Relaxed point defects in HgCa12O13 (I4/m)

Each is one defect in a periodic cell, named by the atoms that it adds and removes. Nearby atoms may have rearranged, and its site needn't be the most stable one. Unless it was free, the lattice is the bulk crystal's, which may come from another functional.

O in place of one Ca atom (Ca35Hg3O40, charge -2), loosely relaxed in r2SCAN:
78
Lattice="6.12 -6.12 -7.1927 -6.12 -6.12 -7.1927 6.12 6.12 -7.1927" pbc="T T T"
O 6.099 -6.117 -19.197
O 3.658 -6.612 -16.79
Ca 3.315 -4.243 -16.799
O 5.626 -3.66 -16.797
Ca 7.99 -3.338 -16.739
Ca 1.848 -9.396 -14.395
O 1.36 -7.067 -14.391
Ca 3.7 -6.591 -14.39
O 5.885 -6.118 -14.392
Ca 0.986 -4.693 -14.395
O 3.319 -4.21 -14.39
Ca 5.704 -3.809 -14.392
O 7.951 -3.154 -14.393
O 0.509 -2.392 -14.392
Ca 2.842 -1.877 -14.393
O 5.151 -1.388 -14.392
Ca 7.487 -0.944 -14.39
O 9.807 -0.569 -14.392
Ca -1.449 -5.152 -12.05
Ca 2.34 0.496 -12.059
Ca -0.49 -9.887 -12.001
O 1.857 -9.393 -12.016
O -0.988 -7.512 -12.008
Ca 1.366 -7.057 -11.989
O 3.657 -6.611 -11.988
O 0.953 -4.684 -11.98
Ca 3.314 -4.242 -11.983
O 5.626 -3.661 -11.985
Ca 7.992 -3.342 -12.049
O -1.879 -2.814 -11.989
Ca 0.475 -2.336 -11.991
O 2.808 -1.874 -11.988
Ca 5.155 -1.368 -11.994
O 7.509 -0.932 -11.977
Ca 9.887 -0.497 -11.959
O 4.726 0.975 -12.004
Ca 7.081 1.416 -11.999
O 9.442 1.839 -11.982
O 2.414 0.538 -9.827
O -3.312 -7.996 -9.608
Ca -0.965 -7.488 -9.599
O 1.391 -7.051 -9.613
Ca 3.767 -6.614 -9.627
O 6.1 -6.118 -9.588
O -1.393 -5.146 -9.588
Ca 0.96 -4.703 -9.595
O 3.321 -4.277 -9.606
Ca 5.631 -3.769 -9.588
O 7.977 -3.274 -9.58
Ca -1.88 -2.799 -9.59
O 0.497 -2.406 -9.583
O 5.133 -1.396 -9.585
Ca 7.487 -0.938 -9.601
O 7.074 1.436 -9.616
O 4.241 3.307 -9.608
Ca 6.595 3.783 -9.599
Ca -3.779 -5.622 -9.54
Ca 2.791 -1.776 -9.538
Hg 0.138 0.055 -9.5
Ca 4.669 0.966 -9.538
O -3.657 -5.609 -7.202
Ca -1.368 -5.131 -7.2
O 0.95 -4.713 -7.2
Ca 3.359 -4.446 -7.197
O 5.647 -3.706 -7.198
O -1.875 -2.801 -7.201
O 2.918 -2.368 -7.176
Ca 0.513 -2.221 -7.201
Ca 5.074 -1.3 -7.201
O 2.598 -0.93 -7.25
O 4.918 1.03 -7.198
Ca 4.181 3.225 -7.202
Hg 6.127 6.092 -7.2
Ca 2.788 -1.765 -4.857
Hg 0.129 0.056 -4.897
Ca -1.88 -2.797 -4.813
O 0.497 -2.404 -4.817
O 2.414 0.533 -4.583

O in place of one Ca atom (Ca35Hg3O40, charge -4), loosely relaxed in r2SCAN:
78
Lattice="6.12 -6.12 -7.1927 -6.12 -6.12 -7.1927 6.12 6.12 -7.1927" pbc="T T T"
O 3.488 -6.766 -16.898
O 5.711 -3.438 -16.887
Ca 8.007 -3.23 -16.777
Ca 3.56 -4.417 -16.703
O 5.185 -5.579 -15.217
Ca 1.854 -9.433 -14.378
O 1.352 -7.093 -14.37
Ca 3.6 -6.691 -14.41
Ca 0.974 -4.7 -14.394
Ca 5.677 -3.634 -14.39
O 7.964 -3.14 -14.43
O 0.489 -2.431 -14.385
Ca 2.805 -1.857 -14.403
O 5.151 -1.347 -14.39
Ca 7.518 -0.92 -14.384
O 9.797 -0.556 -14.415
O 3.204 -4.126 -14.308
Hg 5.919 -6.099 -12.218
Ca 8.011 -3.431 -12.07
O 0.024 0.014 -12.112
Ca -0.495 -9.875 -11.971
O 1.904 -9.397 -11.997
O -0.951 -7.474 -12.042
Ca 1.36 -7.065 -11.986
O 3.676 -6.602 -11.974
Ca -1.355 -5.128 -12.028
O 0.995 -4.695 -11.96
Ca 3.296 -4.209 -12.005
O 5.614 -3.639 -11.98
O -1.827 -2.813 -12.012
Ca 0.489 -2.295 -11.954
O 2.819 -1.87 -11.996
Ca 5.166 -1.358 -11.994
O 7.496 -0.981 -12.016
Ca 9.916 -0.525 -11.964
Ca 2.335 0.484 -12.047
O 4.735 0.95 -11.977
O 9.498 1.769 -11.966
Ca 7.177 1.373 -11.93
O 2.603 0.437 -9.802
Ca -1.028 -7.436 -9.657
O -3.311 -7.96 -9.557
O 1.451 -7.031 -9.625
Ca 3.804 -6.612 -9.583
Ca 0.994 -4.722 -9.581
O 3.361 -4.295 -9.623
Ca 5.667 -3.799 -9.595
Ca -1.842 -2.78 -9.598
O 0.549 -2.461 -9.58
Ca 2.872 -1.935 -9.561
O 5.159 -1.428 -9.621
Ca 7.462 -1 -9.628
O 7.11 1.382 -9.567
O 4.261 3.298 -9.595
Ca 6.675 3.746 -9.611
Ca -3.761 -5.621 -9.504
O -1.313 -5.104 -9.519
O 7.964 -3.312 -9.543
Ca 4.773 0.954 -9.535
Hg 0.783 0.191 -8.925
O 2.963 -2.182 -7.297
O -3.606 -5.583 -7.162
Ca -1.345 -5.14 -7.176
O 0.997 -4.731 -7.167
Ca 3.385 -4.328 -7.158
O 5.679 -3.671 -7.205
O -1.845 -2.793 -7.168
Ca 0.575 -2.405 -7.184
Ca 5.093 -1.358 -7.204
O 4.878 0.985 -7.207
Ca 4.204 3.219 -7.203
Hg 6.107 6.084 -7.201
O 1.189 -0.39 -6.486
Ca 2.638 -1.53 -5.04
Ca -1.822 -2.855 -4.774
O 0.481 -2.584 -4.72
O 2.655 0.646 -4.434
O -0.004 -0.014 -2.365

O in place of one Ca atom (Ca35Hg3O40, charge +1, atomic moments summing to 2.7 μB), loosely relaxed in r2SCAN:
78
Lattice="6.12 -6.12 -7.1927 -6.12 -6.12 -7.1927 6.12 6.12 -7.1927" pbc="T T T"
O 6.122 -6.104 -19.382
O 3.719 -6.615 -16.799
Ca 3.301 -4.262 -16.793
O 5.627 -3.729 -16.794
Ca 8.008 -3.298 -16.744
O 0.763 -9.274 -14.457
O 1.371 -6.885 -14.394
Ca 3.78 -6.662 -14.391
Ca 0.953 -4.679 -14.39
O 3.317 -4.285 -14.392
Ca 5.637 -3.801 -14.393
O 8.001 -3.294 -14.392
O 0.493 -2.475 -14.392
Ca 2.852 -1.96 -14.39
O 5.183 -1.403 -14.391
Ca 7.488 -0.946 -14.393
O 9.935 -0.443 -14.392
Hg 0.043 -0.108 -14.39
O -0.927 -7.538 -12.004
Ca 1.405 -7.121 -12.018
O 3.719 -6.614 -11.984
Ca -1.4 -5.153 -11.977
O 0.945 -4.715 -11.978
Ca 3.303 -4.262 -11.992
O 5.631 -3.727 -11.992
Ca 8.01 -3.299 -12.048
O -1.863 -2.808 -12.001
Ca 0.484 -2.368 -11.982
O 2.821 -1.893 -11.99
Ca 5.161 -1.387 -12.006
O 7.539 -0.935 -12.015
Ca 9.885 -0.477 -11.98
Ca 2.342 0.512 -12.041
O 4.69 0.946 -12.017
Ca 7.065 1.391 -11.989
O 9.457 1.877 -12.017
Ca -0.427 -9.87 -11.936
O 1.863 -9.426 -11.816
O 7.982 -3.304 -9.776
Ca 5.684 -3.751 -9.659
O -3.299 -8.011 -9.601
Ca -0.954 -7.511 -9.582
O 1.421 -7.051 -9.577
Ca 3.768 -6.597 -9.61
O -1.43 -5.177 -9.582
Ca 0.945 -4.729 -9.6
O 3.333 -4.242 -9.576
O 0.498 -2.398 -9.622
Ca 2.837 -1.874 -9.613
O 5.192 -1.418 -9.587
Ca 7.522 -0.994 -9.573
Hg 0.015 -0.023 -9.571
O 2.402 0.473 -9.609
Ca 4.719 0.967 -9.622
O 7.064 1.406 -9.611
O 4.256 3.313 -9.589
Ca 6.601 3.752 -9.611
Ca -3.779 -5.613 -9.549
Ca -1.903 -2.828 -9.541
O 6.123 -6.102 -9.399
O -3.806 -5.838 -7.2
Ca -1.452 -5.104 -7.202
O 0.963 -4.719 -7.199
Ca 3.223 -4.228 -7.199
O 5.582 -3.664 -7.204
O -1.706 -2.784 -7.202
Ca 0.5 -2.329 -7.199
O 2.856 -1.878 -7.2
Ca 5.162 -1.285 -7.199
O 0.017 0.013 -7.2
Ca 2.347 0.468 -7.199
O 4.687 0.966 -7.203
Ca 4.256 3.284 -7.199
Ca -1.912 -2.829 -4.859
O 0.498 -2.397 -4.778
Ca 2.838 -1.878 -4.787
Hg 0.014 -0.024 -4.828
O 2.403 0.472 -4.787

O in place of one Ca atom (Ca35Hg3O40, charge -3, atomic moments summing to 0.9 μB), loosely relaxed in r2SCAN:
78
Lattice="6.12 -6.12 -7.1927 -6.12 -6.12 -7.1927 6.12 6.12 -7.1927" pbc="T T T"
O 3.551 -6.648 -16.861
Ca 3.358 -4.257 -16.804
O 5.65 -3.602 -16.814
Ca 8.012 -3.365 -16.741
O 5.732 -6.201 -14.9
Ca 3.648 -6.625 -14.454
Ca 1.86 -9.42 -14.389
O 1.369 -7.087 -14.392
Ca 1.001 -4.714 -14.408
O 3.34 -4.242 -14.376
Ca 5.831 -3.98 -14.39
O 8.014 -3.105 -14.436
O 0.529 -2.395 -14.39
Ca 2.891 -1.894 -14.394
O 5.175 -1.359 -14.394
Ca 7.501 -0.931 -14.382
O 9.847 -0.512 -14.39
Ca 8.007 -3.536 -12.118
Ca -0.497 -9.853 -11.993
O 1.876 -9.407 -12.006
O -0.928 -7.516 -12.009
Ca 1.382 -7.076 -11.98
O 3.666 -6.622 -11.976
Ca -1.318 -5.142 -12.014
O 1.019 -4.693 -11.988
Ca 3.327 -4.206 -11.989
O 5.619 -3.632 -11.975
O -1.833 -2.808 -12.004
Ca 0.504 -2.35 -12
O 2.822 -1.877 -12.01
Ca 5.192 -1.384 -12.02
O 7.514 -0.939 -12.009
Ca 9.851 -0.509 -11.993
O 0.008 0.008 -11.987
Ca 2.39 0.488 -12.04
O 4.745 0.967 -11.999
Ca 7.112 1.414 -12
O 9.462 1.85 -11.986
Hg 5.907 -6.166 -11.899
Hg 0.103 0.025 -9.755
O 2.5 0.504 -9.798
O -3.306 -8.009 -9.572
Ca -0.958 -7.489 -9.587
O 1.421 -7.052 -9.616
Ca 3.745 -6.619 -9.554
O 6.102 -6.128 -9.589
Ca 0.992 -4.701 -9.562
O 3.351 -4.279 -9.611
Ca 5.647 -3.754 -9.595
O 7.978 -3.312 -9.567
Ca -1.855 -2.791 -9.591
O 0.533 -2.474 -9.631
O 5.158 -1.405 -9.599
Ca 7.476 -0.98 -9.647
O 7.091 1.428 -9.599
O 4.264 3.309 -9.594
Ca 6.628 3.757 -9.596
Ca -3.734 -5.631 -9.49
O -1.327 -5.131 -9.529
Ca 2.819 -1.804 -9.544
Ca 4.707 0.951 -9.543
O -3.66 -5.625 -7.169
Ca -1.33 -5.109 -7.189
O 0.981 -4.693 -7.188
Ca 3.322 -4.266 -7.183
O 5.662 -3.711 -7.192
O -1.901 -2.803 -7.173
Ca 0.574 -2.09 -7.194
O 2.901 -2.071 -7.234
Ca 5.095 -1.333 -7.201
O 4.916 0.996 -7.195
Ca 4.211 3.221 -7.193
Hg 6.116 6.101 -7.201
O 1.27 0.266 -6.179
Ca 2.754 -1.657 -4.912
Ca -1.862 -2.848 -4.8
O 0.486 -2.473 -4.78
O 2.71 0.542 -4.427

O in place of one Hg atom (Ca36Hg2O40, charge -2), loosely relaxed in r2SCAN:
78
Lattice="6.12 -6.12 -7.1927 -6.12 -6.12 -7.1927 6.12 6.12 -7.1927" pbc="T T T"
O 3.662 -6.617 -16.795
Ca 3.317 -4.248 -16.789
O 5.625 -3.644 -16.777
Ca 7.997 -3.296 -16.78
O 10.856 -0.24 -14.485
Ca 1.838 -9.478 -14.393
O 1.435 -7.079 -14.392
Ca 3.76 -6.614 -14.393
Ca 0.985 -4.747 -14.391
O 3.337 -4.271 -14.391
Ca 5.621 -3.77 -14.392
O 7.961 -3.322 -14.391
O 0.564 -2.565 -14.392
Ca 2.747 -1.818 -14.393
O 5.11 -1.418 -14.392
Ca 7.34 -0.99 -14.39
O 9.423 -0.584 -14.365
Ca -0.444 -9.929 -12.053
O 1.891 -9.432 -11.985
O -0.95 -7.513 -11.985
Ca 1.396 -7.084 -11.985
O 3.655 -6.619 -11.996
Ca -1.368 -5.142 -11.995
O 0.973 -4.717 -11.978
Ca 3.318 -4.25 -11.991
O 5.623 -3.634 -12.007
Ca 7.996 -3.297 -12.004
O -1.854 -2.779 -12.003
Ca 0.494 -2.301 -12.047
O 2.812 -1.872 -11.981
Ca 5.144 -1.384 -11.971
O 7.51 -0.96 -11.987
Ca 9.972 -0.457 -12.023
Ca 2.328 0.479 -12.034
O 4.724 0.966 -11.984
Ca 7.1 1.381 -11.999
O 9.463 1.864 -12.007
O 0.037 0.008 -11.784
O -3.306 -7.996 -9.611
Ca -0.975 -7.506 -9.615
O 1.386 -7.081 -9.6
Ca 3.845 -6.579 -9.558
Ca -3.792 -5.642 -9.564
O -1.397 -5.155 -9.606
Ca 0.976 -4.74 -9.589
O 3.333 -4.253 -9.585
O 8.012 -3.31 -9.606
Ca -1.851 -2.806 -9.595
O 0.514 -2.473 -9.58
Ca 2.823 -1.865 -9.588
O 5.169 -1.391 -9.6
Ca 7.515 -0.963 -9.605
Hg 0.029 0.007 -9.565
O 2.491 0.507 -9.571
Ca 4.749 0.977 -9.599
O 7.092 1.403 -9.61
O 4.262 3.337 -9.585
Ca 6.611 3.823 -9.551
Ca 5.673 -3.816 -9.542
O -3.597 -5.603 -7.201
Ca -1.397 -5.143 -7.198
O 0.951 -4.715 -7.199
Ca 3.423 -4.282 -7.2
O 5.648 -3.52 -7.2
O -1.851 -2.793 -7.197
Ca 0.507 -2.379 -7.198
O 2.818 -1.872 -7.199
Ca 5.174 -1.351 -7.197
O 0.014 -0.007 -7.19
Ca 2.388 0.506 -7.198
O 4.724 1 -7.201
Ca 4.352 3.385 -7.199
Hg 0.026 0.006 -4.851
Ca -1.852 -2.806 -4.796
O 0.516 -2.482 -4.818
Ca 2.822 -1.865 -4.809
O 2.504 0.509 -4.826
O 0.043 0.009 -2.647

O in place of one Hg atom (Ca36Hg2O40, charge -4), loosely relaxed in r2SCAN:
78
Lattice="6.12 -6.12 -7.1927 -6.12 -6.12 -7.1927 6.12 6.12 -7.1927" pbc="T T T"
O 6.112 -6.116 -19.013
Hg 6.127 -6.111 -16.843
Ca 3.259 -4.228 -16.755
O 5.591 -3.609 -16.767
Ca 7.995 -3.295 -16.755
O 3.592 -6.637 -16.731
O 6.107 -6.125 -14.614
Ca 1.814 -9.507 -14.351
O 1.398 -7.109 -14.362
Ca 3.716 -6.628 -14.381
Ca 0.971 -4.762 -14.378
O 3.331 -4.27 -14.378
Ca 5.599 -3.717 -14.392
O 7.927 -3.325 -14.38
Ca 2.726 -1.796 -14.351
O 5.093 -1.401 -14.374
O 0.603 -2.614 -14.266
Ca 7.399 -0.985 -14.344
O 9.456 -0.526 -14.094
Ca -0.487 -9.91 -11.993
O 1.86 -9.448 -11.957
O -0.969 -7.516 -11.957
Ca 1.368 -7.098 -11.971
O 3.566 -6.64 -12.026
Ca -1.347 -5.106 -12.003
Ca 3.34 -4.262 -11.98
O 5.583 -3.562 -12.012
Ca 7.958 -3.324 -11.986
Ca 0.492 -2.324 -11.982
Ca 2.324 0.483 -12.006
O 4.709 0.971 -11.968
Ca 7.095 1.369 -11.96
O 0.985 -4.731 -11.946
O -1.848 -2.772 -11.945
O 2.791 -1.858 -11.941
Ca 5.127 -1.379 -11.922
O 7.454 -0.988 -11.896
Ca 9.864 -0.479 -11.911
O 9.442 1.887 -11.939
O -3.338 -7.966 -9.565
Ca -0.991 -7.488 -9.589
O 1.37 -7.089 -9.569
Ca 3.841 -6.586 -9.617
Ca -3.799 -5.644 -9.58
O -1.405 -5.153 -9.582
Ca 0.983 -4.755 -9.567
O 3.308 -4.252 -9.581
O 7.98 -3.351 -9.557
Ca -1.869 -2.818 -9.569
O 0.509 -2.51 -9.565
Ca 7.454 -1.009 -9.552
O 2.503 0.515 -9.579
Ca 4.757 1.014 -9.568
O 7.082 1.37 -9.568
O 4.217 3.31 -9.606
Ca 2.839 -1.885 -9.549
O 5.135 -1.39 -9.548
Ca 5.666 -4.052 -9.444
Ca 6.517 4.049 -9.446
O 5.549 -6.401 -8.279
O -3.569 -5.59 -7.165
Ca -1.385 -5.151 -7.173
O 0.947 -4.723 -7.193
Ca 3.482 -4.44 -7.175
O -1.853 -2.798 -7.187
Ca 0.529 -2.412 -7.193
O 2.792 -1.827 -7.176
Ca 5.138 -1.373 -7.175
Ca 2.447 0.548 -7.206
O 4.747 0.988 -7.197
Ca 4.435 3.669 -7.207
O 5.625 -3.53 -7.112
Hg 0.081 0.029 -5.236
Ca -1.831 -2.786 -4.788
O 0.512 -2.564 -4.827
Ca 2.772 -1.85 -4.79
O 2.614 0.546 -4.824
O 0.102 0.032 -3.199

O in place of one Hg atom (Ca36Hg2O40, charge -1, atomic moments summing to 0.9 μB), loosely relaxed in r2SCAN:
78
Lattice="6.12 -6.12 -7.1927 -6.12 -6.12 -7.1927 6.12 6.12 -7.1927" pbc="T T T"
O 3.693 -6.609 -16.789
Ca 3.31 -4.241 -16.785
O 5.635 -3.683 -16.782
Ca 8.004 -3.291 -16.781
O 10.89 -0.231 -14.472
Ca 1.839 -9.476 -14.392
O 1.438 -7.078 -14.39
Ca 3.755 -6.612 -14.392
Ca 0.985 -4.752 -14.391
O 3.339 -4.268 -14.391
Ca 5.623 -3.764 -14.393
O 7.968 -3.319 -14.391
O 0.561 -2.572 -14.391
Ca 2.749 -1.826 -14.392
O 5.128 -1.425 -14.392
Ca 7.361 -0.986 -14.391
O 9.468 -0.569 -14.37
Ca -0.45 -9.922 -12.062
Ca 0.491 -2.309 -12.056
O 1.89 -9.429 -11.985
O -0.947 -7.509 -11.981
Ca 1.397 -7.083 -11.989
O 3.694 -6.609 -11.995
Ca -1.375 -5.146 -11.99
O 0.965 -4.72 -11.974
Ca 3.31 -4.24 -11.996
O 5.634 -3.681 -12.003
Ca 8.004 -3.288 -12.003
O -1.858 -2.786 -12.003
O 2.819 -1.873 -11.982
Ca 5.152 -1.389 -11.977
O 7.52 -0.952 -11.987
Ca 9.954 -0.461 -12.003
Ca 2.329 0.477 -12.048
O 4.721 0.959 -11.981
Ca 7.094 1.389 -12
O 9.453 1.866 -12.004
O 0.015 0.005 -11.776
O -3.301 -7.995 -9.609
Ca -0.967 -7.51 -9.613
O 1.401 -7.073 -9.6
Ca 3.832 -6.581 -9.58
Ca -3.785 -5.642 -9.55
O -1.398 -5.16 -9.608
Ca 0.974 -4.731 -9.59
O 3.329 -4.252 -9.588
O 8.01 -3.309 -9.607
Ca -1.859 -2.815 -9.594
O 0.504 -2.432 -9.586
Ca 2.827 -1.873 -9.591
O 5.172 -1.39 -9.608
Ca 7.516 -0.962 -9.599
Hg 0.03 0.007 -9.559
O 2.451 0.496 -9.582
Ca 4.745 0.973 -9.599
O 7.085 1.401 -9.616
O 4.26 3.332 -9.589
Ca 5.668 -3.802 -9.53
Ca 6.61 3.81 -9.537
O -3.597 -5.606 -7.203
Ca -1.394 -5.145 -7.197
O 0.956 -4.711 -7.199
Ca 3.417 -4.262 -7.201
O 5.647 -3.516 -7.2
O -1.85 -2.794 -7.199
Ca 0.504 -2.383 -7.2
O 2.813 -1.87 -7.199
Ca 5.171 -1.349 -7.198
O 0.016 -0.005 -7.189
Ca 2.39 0.504 -7.202
O 4.712 0.996 -7.199
Ca 4.344 3.371 -7.201
Hg 0.031 0.007 -4.855
Ca -1.86 -2.817 -4.802
O 0.505 -2.433 -4.812
Ca 2.829 -1.875 -4.806
O 2.454 0.496 -4.819
O 0.02 0.006 -2.653

O in place of one Hg atom (Ca36Hg2O40, charge -3, atomic moments summing to 0.9 μB), loosely relaxed in r2SCAN:
78
Lattice="6.12 -6.12 -7.1927 -6.12 -6.12 -7.1927 6.12 6.12 -7.1927" pbc="T T T"
O 6.111 -6.118 -19.027
Hg 6.121 -6.115 -16.814
Ca 3.27 -4.23 -16.76
O 5.606 -3.645 -16.761
Ca 7.986 -3.309 -16.765
O 3.632 -6.62 -16.741
O 6.11 -6.122 -14.471
Ca 1.817 -9.501 -14.36
O 1.406 -7.098 -14.367
Ca 3.723 -6.62 -14.381
Ca 0.965 -4.752 -14.381
O 3.326 -4.265 -14.377
Ca 5.609 -3.73 -14.386
O 7.952 -3.326 -14.381
Ca 2.733 -1.814 -14.354
O 5.116 -1.409 -14.374
O 0.555 -2.589 -14.306
Ca 7.435 -0.976 -14.343
O 9.547 -0.534 -14.201
Ca -0.482 -9.922 -12.011
O 1.867 -9.441 -11.964
O -0.968 -7.518 -11.957
Ca 1.364 -7.092 -11.982
O 3.603 -6.631 -12.009
Ca -1.358 -5.129 -12
O 0.974 -4.726 -11.955
Ca 3.323 -4.253 -11.983
O 5.598 -3.611 -12.016
Ca 7.966 -3.328 -11.979
O -1.867 -2.791 -11.952
Ca 0.476 -2.313 -12.008
O 2.796 -1.87 -11.952
Ca 9.888 -0.473 -11.96
Ca 2.313 0.472 -12.023
O 4.71 0.963 -11.969
Ca 7.085 1.382 -11.96
O 9.432 1.888 -11.953
Ca 5.139 -1.389 -11.94
O 7.481 -0.976 -11.92
O -3.321 -7.98 -9.56
Ca -0.977 -7.503 -9.588
O 1.372 -7.085 -9.576
Ca 3.749 -6.597 -9.589
Ca -3.743 -5.631 -9.563
O -1.388 -5.153 -9.587
Ca 0.969 -4.736 -9.576
O 3.302 -4.246 -9.59
O 8 -3.324 -9.562
Ca -1.868 -2.806 -9.568
O 0.499 -2.473 -9.564
Ca 2.831 -1.883 -9.561
O 5.148 -1.397 -9.564
Ca 7.476 -0.992 -9.563
O 2.47 0.502 -9.576
Ca 4.744 0.996 -9.583
O 7.073 1.391 -9.577
O 4.219 3.313 -9.596
Ca 5.667 -3.987 -9.457
Ca 6.536 3.998 -9.454
O 5.517 -6.307 -8.295
O -3.568 -5.599 -7.178
Ca -1.378 -5.155 -7.169
O 0.956 -4.714 -7.189
Ca 3.43 -4.38 -7.178
O -1.859 -2.798 -7.181
Ca 0.513 -2.397 -7.192
O 2.795 -1.852 -7.178
Ca 5.142 -1.368 -7.179
Ca 2.413 0.52 -7.202
O 4.724 0.993 -7.202
Ca 4.345 3.508 -7.185
O 5.615 -3.529 -7.127
Hg 0.034 0.009 -5.099
O 2.565 0.528 -4.852
Ca -1.85 -2.802 -4.784
O 0.499 -2.515 -4.824
Ca 2.782 -1.85 -4.78
O 0.225 0.059 -3.04

Ca in place of one O atom (Ca37Hg3O38, charge +2), relaxed in r2SCAN:
78
Lattice="6.12 -6.12 -7.1927 -6.12 -6.12 -7.1927 6.12 6.12 -7.1927" pbc="T T T"
O 6.099 -6.118 -19.381
Ca 7.822 -3.217 -16.896
O 3.554 -6.681 -16.766
Ca 3.28 -4.303 -16.784
O 5.54 -3.679 -16.846
Hg 0.377 -11.63 -14.76
Ca 3.772 -6.626 -14.455
Ca 5.578 -3.86 -14.467
O 7.874 -3.45 -14.463
O 0.508 -2.596 -14.494
O 9.623 -0.565 -14.501
Ca 1.947 -9.293 -14.432
O 1.34 -7.109 -14.416
Ca 0.925 -4.811 -14.433
O 3.254 -4.311 -14.415
Ca 2.781 -1.979 -14.45
O 5.099 -1.465 -14.432
Ca 7.408 -1.031 -14.404
Ca 2.304 0.42 -12.195
O 1.821 -9.503 -12.063
Ca 3.296 -4.358 -12.053
O -1.868 -2.783 -12.121
Ca 5.094 -1.454 -12.062
Ca -0.543 -9.943 -12.001
O -1.011 -7.564 -12.039
Ca 1.329 -7.119 -12.042
O 3.614 -6.691 -12.016
Ca -1.407 -5.217 -12.032
O 0.922 -4.79 -12.021
O 5.59 -3.732 -12.044
Ca 7.922 -3.351 -12.02
O 2.779 -1.931 -11.996
O 7.449 -1.014 -11.999
O 4.611 0.882 -12.023
Ca 6.993 1.351 -12.031
O 9.354 1.823 -12.011
Ca 0.623 -2.552 -11.792
Ca 9.651 -0.422 -11.765
Ca -3.729 -5.693 -9.718
O -1.445 -5.196 -9.664
Ca 5.576 -3.772 -9.733
Ca 4.776 0.863 -9.696
O 4.112 3.157 -9.66
O -3.376 -8.047 -9.635
Ca -1.039 -7.555 -9.638
O 1.336 -7.128 -9.636
Ca 3.704 -6.668 -9.639
Ca 0.912 -4.85 -9.587
O 3.283 -4.347 -9.638
O 7.933 -3.376 -9.623
Ca -1.871 -2.82 -9.621
O 0.479 -2.599 -9.578
Ca 2.819 -2.116 -9.575
O 5.058 -1.453 -9.644
Ca 7.419 -1.018 -9.593
Hg 0.74 0.086 -9.635
O 6.992 1.335 -9.642
Ca 6.56 3.699 -9.634
Ca 3.924 2.906 -7.438
O -3.612 -5.7 -7.291
Ca -1.391 -5.209 -7.263
O 5.51 -3.642 -7.253
O 4.563 0.816 -7.309
O 0.896 -4.792 -7.205
Ca 3.22 -4.345 -7.211
O -1.905 -2.86 -7.239
Ca 0.417 -2.412 -7.234
O 2.749 -1.954 -7.224
Ca 5.084 -1.433 -7.218
O -0.065 -0.078 -7.132
Ca 2.209 0.316 -7.039
Ca 5.223 4.779 -6.369
Ca -1.924 -2.87 -4.84
O 0.433 -2.5 -4.815
Ca 2.766 -1.964 -4.811
Hg -0.091 -0.091 -4.844
O 2.434 0.463 -4.808
O -0.065 -0.077 -2.463

Ca in place of one O atom (Ca37Hg3O38, charge +4), relaxed in r2SCAN:
78
Lattice="6.12 -6.12 -7.1927 -6.12 -6.12 -7.1927 6.12 6.12 -7.1927" pbc="T T T"
O 3.745 -6.624 -16.919
O 5.607 -3.632 -16.872
Ca 3.287 -4.236 -16.813
Ca 8.12 -3.15 -16.836
Hg 6.534 -5.453 -16.211
Ca 0.994 -4.807 -14.486
Ca 7.442 -0.956 -14.471
Ca 1.852 -9.424 -14.39
O 1.434 -7.097 -14.44
Ca 3.782 -6.606 -14.434
O 3.322 -4.241 -14.402
O 7.993 -3.315 -14.411
O 0.505 -2.426 -14.431
Ca 2.821 -1.875 -14.45
O 5.141 -1.385 -14.403
O 9.887 -0.45 -14.408
Ca 5.586 -3.645 -14.255
Ca 0.702 -2.753 -12.217
Ca 9.45 -0.414 -12.187
O 7.401 -0.971 -12.05
Ca -0.514 -9.688 -12.042
O 1.842 -9.476 -11.997
O -0.951 -7.499 -12.019
Ca 1.431 -7.092 -12.032
O 3.722 -6.621 -12.024
Ca -1.359 -5.203 -11.977
O 1.002 -4.844 -12.035
Ca 3.375 -4.322 -11.991
O 5.628 -3.675 -11.969
Ca 7.935 -3.328 -11.991
O -1.696 -2.559 -11.969
O 2.745 -1.83 -12.018
Ca 5.126 -1.379 -11.968
Ca 2.524 0.535 -12.028
O 4.71 0.975 -12.007
Ca 7.005 1.448 -12.019
O 9.468 1.853 -12.02
Ca -0.59 -0.945 -10.823
O 0.458 -2.409 -9.701
O 2.481 0.494 -9.664
O -3.301 -8.002 -9.626
Ca -0.971 -7.471 -9.612
O 1.427 -7.051 -9.616
Ca 3.804 -6.559 -9.62
O 6.122 -6.112 -9.557
Ca -3.806 -5.677 -9.608
O -1.42 -5.182 -9.594
Ca 0.971 -4.744 -9.599
O 3.301 -4.227 -9.62
Ca 5.641 -3.763 -9.592
O 7.98 -3.324 -9.615
Ca 2.822 -1.885 -9.613
O 5.157 -1.394 -9.597
Ca 7.488 -0.977 -9.616
Ca 4.773 0.981 -9.59
O 7.089 1.394 -9.64
O 4.272 3.333 -9.607
Ca 6.601 3.777 -9.621
Ca -1.996 -2.979 -9.513
Hg 6.113 -6.115 -7.204
O -3.805 -5.658 -7.168
Ca -1.376 -5.166 -7.206
O 0.955 -4.715 -7.216
Ca 3.295 -4.187 -7.243
O 5.63 -3.726 -7.174
O -1.885 -2.832 -7.217
Ca 0.479 -2.343 -7.239
O 2.813 -1.851 -7.219
Ca 5.176 -1.376 -7.235
O 4.746 0.984 -7.175
Ca 4.282 3.327 -7.219
O 0 -0.016 -7.06
Ca 2.488 0.48 -7.069
Ca -1.84 -2.777 -4.836
O 0.496 -2.402 -4.834
Ca 2.797 -1.866 -4.812
O 2.473 0.526 -4.776
Hg 0.011 -0.019 -4.711
